Relaxed surfaces of CaY3CuAu3GaSi3 (P63/mmc)

Miller indices refer to the conventional cell with roughly a = 8.5 Å, c = 7.9 Å. A slab's termination, or an adsorbate's site, needn't be the most stable one. Unless it was free, the lattice is the bulk crystal's, which may come from another functional.

A (10-11) slab (12 Au, 4 Ca, 4 Cu, 4 Ga, 12 Si and 12 Y atoms), relaxed in r2SCAN with the first 24 atoms held:
48
Lattice="8.5118 0 0 4.2559 10.7708 0 0 0 24.3593" pbc="T T F"
Cu 8.512 0.931 10.439
Au 4.256 0.874 10.499
Si 6.263 6.269 10.49
Si 10.76 6.269 10.49
Y 2.128 3.203 10.887
Y 6.384 3.203 10.887
Y 4.256 8.589 10.887
Ca 8.512 8.589 10.887
Si 2.007 0.138 11.284
Si 6.505 0.138 11.284
Cu 4.256 5.476 11.335
Au 8.512 5.532 11.274
Si 4.256 3.889 13.025
Ga 8.512 3.794 13.126
Au 6.456 9.208 13.096
Au 10.568 9.208 13.096
Ca 4.256 0.681 13.574
Y 8.512 0.681 13.574
Y 6.384 6.066 13.574
Y 10.64 6.066 13.574
Ga 4.256 8.339 14.022
Au 2.2 2.925 14.052
Au 6.312 2.925 14.052
Si 8.512 8.243 14.124
Ga 4.256 8.767 7.733
Si 8.512 8.869 7.832
Au 2.046 3.387 7.954
Au 6.466 3.387 7.954
Ga 4.256 2.34 8.121
Ca 8.512 5.619 8.215
Y 2.172 0.14 8.306
Y 6.34 0.14 8.306
Y 4.256 5.546 8.352
Si 8.512 2.244 8.546
Au 6.431 7.806 8.53
Au 10.592 7.806 8.53
Cu 8.512 6.803 15.908
Si 2.013 1.371 16.006
Si 6.498 1.371 16.006
Au 4.256 6.783 16.066
Y 6.451 9.051 16.099
Y 10.573 9.051 16.099
Y 8.512 3.765 16.211
Ca 4.256 3.731 16.331
Cu 8.512 0.462 16.371
Au 4.256 0.604 16.529
Si 6.49 5.986 16.577
Si 10.533 5.986 16.577

A (0001) slab (12 Au, 4 Ca, 4 Cu, 4 Ga, 12 Si and 12 Y atoms), relaxed in r2SCAN with the first 24 atoms held:
48
Lattice="8.5118 0 0 -4.2559 7.3714 0 0 0 29.0431" pbc="T T F"
Au 2.056 1.187 11.577
Au 6.456 1.187 11.577
Ga 4.256 2.457 11.577
Si 0 2.597 11.577
Cu 0 4.914 11.577
Au 4.256 4.997 11.577
Si -2.007 6.073 11.577
Si 2.007 6.073 11.577
Ca 0 0 13.54
Y 4.256 0 13.54
Y -2.128 3.686 13.54
Y 2.128 3.686 13.54
Si 2.249 1.298 15.503
Si 6.263 1.298 15.503
Au 0 2.374 15.503
Cu 4.256 2.457 15.503
Si 4.256 4.775 15.503
Ga 0 4.914 15.503
Au -2.2 6.184 15.503
Au 2.2 6.184 15.503
Ca 0 0 17.466
Y 4.256 0 17.466
Y -2.128 3.686 17.466
Y 2.128 3.686 17.466
Ga 0 4.914 7.596
Au 0 2.29 7.738
Au -2.273 6.226 7.738
Au 2.273 6.226 7.738
Si 2.265 1.308 7.861
Si 6.247 1.308 7.861
Si 4.256 4.756 7.861
Cu 4.256 2.457 8.175
Y -2.063 3.723 9.58
Y 2.063 3.723 9.58
Y 0 7.296 9.58
Ca 0 0 9.676
Cu 0 4.914 19.091
Si 0 2.537 19.431
Si -2.059 6.103 19.431
Si 2.059 6.103 19.431
Au 2.133 1.232 19.481
Au 6.379 1.232 19.481
Au 4.256 4.908 19.481
Ga 4.256 2.457 20.173
Ca 0 0 21.217
Y -1.876 3.831 21.161
Y 1.876 3.831 21.161
Y 0 7.081 21.161

A (11-22) slab (24 Au, 8 Ca, 8 Cu, 8 Ga, 24 Si and 24 Y atoms), relaxed in r2SCAN with the first 36 atoms held:
96
Lattice="11.5812 0 0 0 14.7429 0 0 0 27.0074" pbc="T T F"
Au 6.657 2.374 12.061
Ga 0.866 2.457 12.061
Y 3.761 3.686 12.061
Y 9.552 3.686 12.061
Ga 6.657 4.914 12.061
Au 0.866 4.997 12.061
Cu 6.657 9.829 12.061
Si 0.866 9.968 12.061
Y 3.761 11.057 12.061
Y 9.552 11.057 12.061
Si 6.657 12.146 12.061
Cu 0.866 12.286 12.061
Si 5.181 8.67 13.422
Si 10.972 13.445 13.422
Y 2.197 0 13.504
Ca 7.988 0 13.504
Ca 2.197 7.371 13.504
Y 7.988 7.371 13.504
Au 10.936 8.559 13.455
Au 5.145 13.556 13.455
Au 10.83 1.187 13.552
Si 5.004 1.298 13.586
Si 10.794 6.073 13.586
Au 5.04 6.184 13.552
Cu 3.529 2.457 14.947
Si 9.319 2.597 14.947
Y 0.633 3.686 14.947
Y 6.424 3.686 14.947
Si 3.529 4.775 14.947
Cu 9.319 4.914 14.947
Au 3.529 9.746 14.947
Ga 9.319 9.829 14.947
Y 0.633 11.057 14.947
Y 6.424 11.057 14.947
Ga 3.529 12.286 14.947
Au 9.319 12.369 14.947
Ca 8.31 7.198 7.682
Si 11.506 8.71 7.748
Si 5.479 5.955 7.834
Au 5.48 8.352 7.781
Au 11.216 6.3 7.89
Y 2.555 7.409 7.906
Ga 3.874 9.99 8.664
Au 9.656 9.692 8.99
Si 9.729 4.746 9.059
Cu 3.891 4.957 9.14
Si 3.888 2.679 9.227
Y 6.719 3.688 9.215
Ga 9.791 12.225 9.17
Y 1.038 3.894 9.299
Y 6.776 10.909 9.316
Y 0.965 11 9.256
Cu 9.73 2.535 9.516
Au 3.886 12.312 9.458
Au 2.284 1.228 10.328
Si 8.17 1.186 10.466
Au 8.248 6.163 10.501
Au 8.045 13.491 10.498
Ca 5.181 0.127 10.553
Si 2.504 6.139 10.58
Au 2.456 8.688 10.571
Si 2.15 13.564 10.609
Y 5.287 7.338 10.656
Ca 11.092 7.413 10.66
Si 8.129 8.655 10.685
Y 10.946 14.666 10.698
Ca 10.675 0.041 16.347
Si 2.056 1.283 16.323
Y 10.82 7.294 16.309
Au 7.73 1.317 16.437
Si 8.036 6.193 16.398
Si 7.682 13.511 16.427
Y 4.898 14.709 16.352
Au 2.14 6.119 16.51
Ca 5.004 7.499 16.454
Si 2.015 8.558 16.542
Au 1.937 13.535 16.506
Au 7.902 8.599 16.679
Au 6.299 4.941 17.55
Cu 0.455 9.907 17.492
Y 3.409 3.538 17.692
Y 9.147 11.265 17.709
Y 9.22 3.628 17.751
Ga 0.395 4.854 17.837
Si 6.297 10.051 17.78
Y 3.466 11.06 17.792
Si 0.456 12.118 17.949
Cu 6.294 12.328 17.867
Au 0.529 2.321 18.018
Ga 6.312 2.619 18.343
Y 7.63 0.038 19.102
Au 10.55 13.671 19.117
Au 4.705 0.981 19.226
Si 4.706 13.327 19.174
Si 10.26 1.339 19.259
Ca 1.875 14.569 19.326

A (10-12) slab (24 Au, 8 Ca, 8 Cu, 8 Ga, 24 Si and 24 Y atoms), relaxed in r2SCAN with the first 36 atoms held:
96
Lattice="8.5118 0 0 0 16.704 0 0 0 29.1623" pbc="T T F"
Si 2.249 3.915 12.238
Si 6.263 3.915 12.238
Au 2.2 12.169 12.29
Au 6.312 12.169 12.29
Y 2.128 6.945 12.848
Y 6.384 6.945 12.848
Y 2.128 15.297 12.848
Y 6.384 15.297 12.848
Au 2.056 1.721 13.406
Au 6.456 1.721 13.406
Si 2.007 9.975 13.459
Si 6.505 9.975 13.459
Ga 4.256 0.6 14.004
Cu 0 8.952 14.004
Au 4.256 9.026 13.965
Si 0 0.477 14.069
Ca 0 3.692 14.581
Y 4.256 3.692 14.581
Y 0 12.044 14.581
Ca 4.256 12.044 14.581
Si 0 6.907 15.093
Ga 4.256 6.784 15.159
Cu 0 15.136 15.159
Au 4.256 15.063 15.198
Si 2.007 14.113 15.704
Si 6.505 14.113 15.704
Au 2.056 5.663 15.756
Au 6.456 5.663 15.756
Y 2.128 0.439 16.314
Y 6.384 0.439 16.314
Y 2.128 8.791 16.314
Y 6.384 8.791 16.314
Si 2.249 3.469 16.924
Si 6.263 3.469 16.924
Au 2.2 11.919 16.872
Au 6.312 11.919 16.872
Ca 4.256 8.497 7.75
Y 4.256 0.222 7.998
Ga 4.256 3.311 8.393
Au 4.256 11.338 8.376
Si 0 3.398 8.695
Si 1.97 10.48 8.792
Si 6.542 10.48 8.792
Au 2.041 2.031 8.887
Au 6.471 2.031 8.887
Cu 0 11.723 9.086
Y 2.177 5.123 9.405
Y 6.335 5.123 9.405
Y 2.336 13.408 9.494
Y 6.176 13.408 9.494
Au 2.188 8.219 9.802
Au 6.323 8.219 9.802
Si 2.218 16.397 9.853
Si 6.294 16.397 9.853
Au 0 15.436 10.29
Ga 0 7.093 10.488
Si 4.256 7 10.564
Cu 4.256 15.479 10.569
Ca 0 1.634 11.163
Y 4.256 1.802 11.187
Y 0 10.014 11.168
Ca 4.256 10.157 11.179
Ga 0 13.132 11.353
Au 0 4.706 11.471
Cu 4.256 4.817 11.467
Si 4.256 13.439 11.712
Si 4.256 10.662 17.447
Au 0 2.498 17.497
Cu 4.256 2.561 17.672
Ga 0 10.953 17.831
Y 0 14.01 17.881
Ca 0 5.589 17.991
Y 4.256 5.694 18.013
Ca 4.256 13.951 18.016
Cu 4.256 8.632 18.608
Ga 0 0.211 18.725
Si 4.256 0.446 18.657
Au 0 8.593 18.766
Si 2.268 7.665 19.343
Si 6.243 7.665 19.343
Au 2.285 15.855 19.43
Au 6.227 15.855 19.43
Y 2.016 2.269 19.736
Y 6.495 2.269 19.736
Y 2.331 10.66 19.667
Y 6.181 10.66 19.667
Cu 0 12.354 20.055
Au 2.074 5.328 20.242
Au 6.438 5.328 20.242
Si 1.967 13.531 20.435
Si 6.545 13.531 20.435
Ga 4.256 4.047 20.557
Au 4.256 12.833 20.718
Si 0 4.075 20.826
Y 0 15.265 21.286
Ca 0 7.125 21.36
